Relaxed surfaces of Nb3ScC4 (Cmmm)

Miller indices refer to the conventional cell with roughly a = 6.4 Å, b = 9.0 Å, c = 3.2 Å. A slab's termination, or an adsorbate's site, needn't be the most stable one. Unless it was free, the lattice is the bulk crystal's, which may come from another functional.

A (010) slab (12 C, 9 Nb and 3 Sc atoms), relaxed in r2SCAN with the first 8 atoms held:
24
Lattice="3.182 0 0 0 6.3923 0 0 0 26.1744" pbc="T T F"
C 0 3.196 11.95
C 0 0 11.999
Nb 1.591 1.598 11.974
Nb 1.591 4.794 11.974
Nb 0 0 14.224
C 1.591 1.548 14.224
Sc 0 3.196 14.224
C 1.591 4.844 14.224
C 0 0 7.437
C 0 3.196 7.463
Nb 1.591 1.596 7.621
Nb 1.591 4.796 7.621
C 1.591 1.632 9.676
C 1.591 4.76 9.676
Sc 0 0 9.773
Nb 0 3.196 9.767
Nb 1.591 1.546 16.447
Nb 1.591 4.846 16.447
C 0 0 16.476
C 0 3.196 16.525
Nb 0 3.196 18.569
Sc 0 0 18.736
C 1.591 1.67 18.693
C 1.591 4.723 18.693

A (201) slab (20 C, 15 Nb and 5 Sc atoms), relaxed in r2SCAN:
40
Lattice="6.371 0 0 0.0142 6.371 0 0 0 23.9906" pbc="T T F"
C 4.743 4.733 7.441
C 1.616 1.613 7.496
C 4.742 1.61 7.5
C 1.621 4.739 7.5
Sc 6.373 6.359 7.462
Nb 3.185 3.178 7.637
Nb 6.362 3.181 7.645
Nb 3.195 6.355 7.645
C 0.012 0.012 9.732
C 3.167 0.006 9.707
C 0.013 3.167 9.707
C 3.164 3.157 9.67
Nb 4.822 1.544 9.802
Nb 1.574 1.57 9.789
Nb 1.555 4.819 9.802
Sc 4.787 4.776 9.79
Nb 0 0 11.995
Nb 3.186 0 11.995
C 1.583 1.579 11.956
C 4.79 1.585 11.995
Nb 0.007 3.186 11.995
Sc 3.193 3.186 11.995
C 1.595 4.786 11.995
C 4.802 4.792 12.034
Sc 1.598 1.595 14.201
Nb 4.831 1.552 14.189
Nb 1.563 4.827 14.189
Nb 4.811 4.801 14.202
C 3.222 3.214 14.321
C 6.372 3.204 14.284
C 3.218 6.365 14.284
C 6.373 6.359 14.258
Nb 3.19 0.016 16.346
Nb 0.023 3.19 16.346
Nb 3.2 3.193 16.353
Sc 0.012 0.012 16.529
C 1.642 1.638 16.549
C 4.765 1.632 16.49
C 1.643 4.761 16.49
C 4.769 4.758 16.494
